Relaxed surfaces of GaReW2 (P4/nmm)

Miller indices refer to the conventional cell with roughly a = 3.1 Å, c = 12.3 Å. A slab's termination, or an adsorbate's site, needn't be the most stable one. Unless it was free, the lattice is the bulk crystal's, which may come from another functional.

A (001) slab with H added as an adsorbate (8 Ga, 1 H, 8 Re and 16 W atoms), relaxed in r2SCAN with the first 20 atoms held:
33
Lattice="6.3371 0 0 0 6.3371 0 0 0 25.3753" pbc="T T F"
Ga 2.376 2.376 6.162
Ga 5.545 2.376 6.162
Ga 2.376 5.545 6.162
Ga 5.545 5.545 6.162
Re 0.792 0.792 7.55
Re 3.961 0.792 7.55
Re 0.792 3.961 7.55
Re 3.961 3.961 7.55
W 2.376 2.376 9.046
W 5.545 2.376 9.046
W 2.376 5.545 9.046
W 5.545 5.545 9.046
W 0.792 0.792 10.677
W 3.961 0.792 10.677
W 0.792 3.961 10.677
W 3.961 3.961 10.677
W 2.376 2.376 12.198
W 5.545 2.376 12.198
W 2.376 5.545 12.198
W 5.545 5.545 12.198
W 0.792 0.792 13.849
W 3.961 0.792 13.824
W 0.792 3.961 13.824
W 3.961 3.961 13.827
Re 2.364 2.364 15.31
Re 5.557 2.364 15.31
Re 2.364 5.557 15.31
Re 5.557 5.557 15.31
Ga 3.961 0.792 16.691
Ga 0.792 3.961 16.691
Ga 3.961 3.961 16.689
Ga 0.792 0.792 16.969
H 0.792 0.792 18.517

A (001) slab (8 Ga, 8 Re and 16 W atoms), relaxed in HSE06+D4 with the first 20 atoms held:
32
Lattice="6.3371 0 0 0 6.3371 0 0 0 25.3753" pbc="T T F"
Ga 2.376 2.376 6.162
Ga 5.545 2.376 6.162
Ga 2.376 5.545 6.162
Ga 5.545 5.545 6.162
Re 0.792 0.792 7.55
Re 3.961 0.792 7.55
Re 0.792 3.961 7.55
Re 3.961 3.961 7.55
W 2.376 2.376 9.046
W 5.545 2.376 9.046
W 2.376 5.545 9.046
W 5.545 5.545 9.046
W 0.792 0.792 10.677
W 3.961 0.792 10.677
W 0.792 3.961 10.677
W 3.961 3.961 10.677
W 2.376 2.376 12.198
W 5.545 2.376 12.198
W 2.376 5.545 12.198
W 5.545 5.545 12.198
W 0.792 0.792 13.798
W 3.961 0.792 13.798
W 0.792 3.961 13.798
W 3.961 3.961 13.798
Re 2.376 2.376 15.272
Re 5.545 2.376 15.272
Re 2.376 5.545 15.272
Re 5.545 5.545 15.272
Ga 0.792 0.792 16.657
Ga 3.961 0.792 16.657
Ga 0.792 3.961 16.657
Ga 3.961 3.961 16.657

A (001) slab with H added as an adsorbate (8 Ga, 1 H, 8 Re and 16 W atoms), relaxed in HSE06+D4 with the first 20 atoms held:
33
Lattice="6.3371 0 0 0 6.3371 0 0 0 25.3753" pbc="T T F"
Ga 2.376 2.376 6.162
Ga 5.545 2.376 6.162
Ga 2.376 5.545 6.162
Ga 5.545 5.545 6.162
Re 0.792 0.792 7.55
Re 3.961 0.792 7.55
Re 0.792 3.961 7.55
Re 3.961 3.961 7.55
W 2.376 2.376 9.046
W 5.545 2.376 9.046
W 2.376 5.545 9.046
W 5.545 5.545 9.046
W 0.792 0.792 10.677
W 3.961 0.792 10.677
W 0.792 3.961 10.677
W 3.961 3.961 10.677
W 2.376 2.376 12.198
W 5.545 2.376 12.198
W 2.376 5.545 12.198
W 5.545 5.545 12.198
W 0.792 0.792 13.823
W 3.961 0.792 13.794
W 0.792 3.961 13.794
W 3.961 3.961 13.795
Re 2.368 2.368 15.258
Re 5.553 2.368 15.258
Re 2.368 5.553 15.258
Re 5.553 5.553 15.258
Ga 3.961 0.792 16.633
Ga 0.792 3.961 16.633
Ga 3.961 3.961 16.625
Ga 0.792 0.792 16.908
H 0.792 0.792 18.463
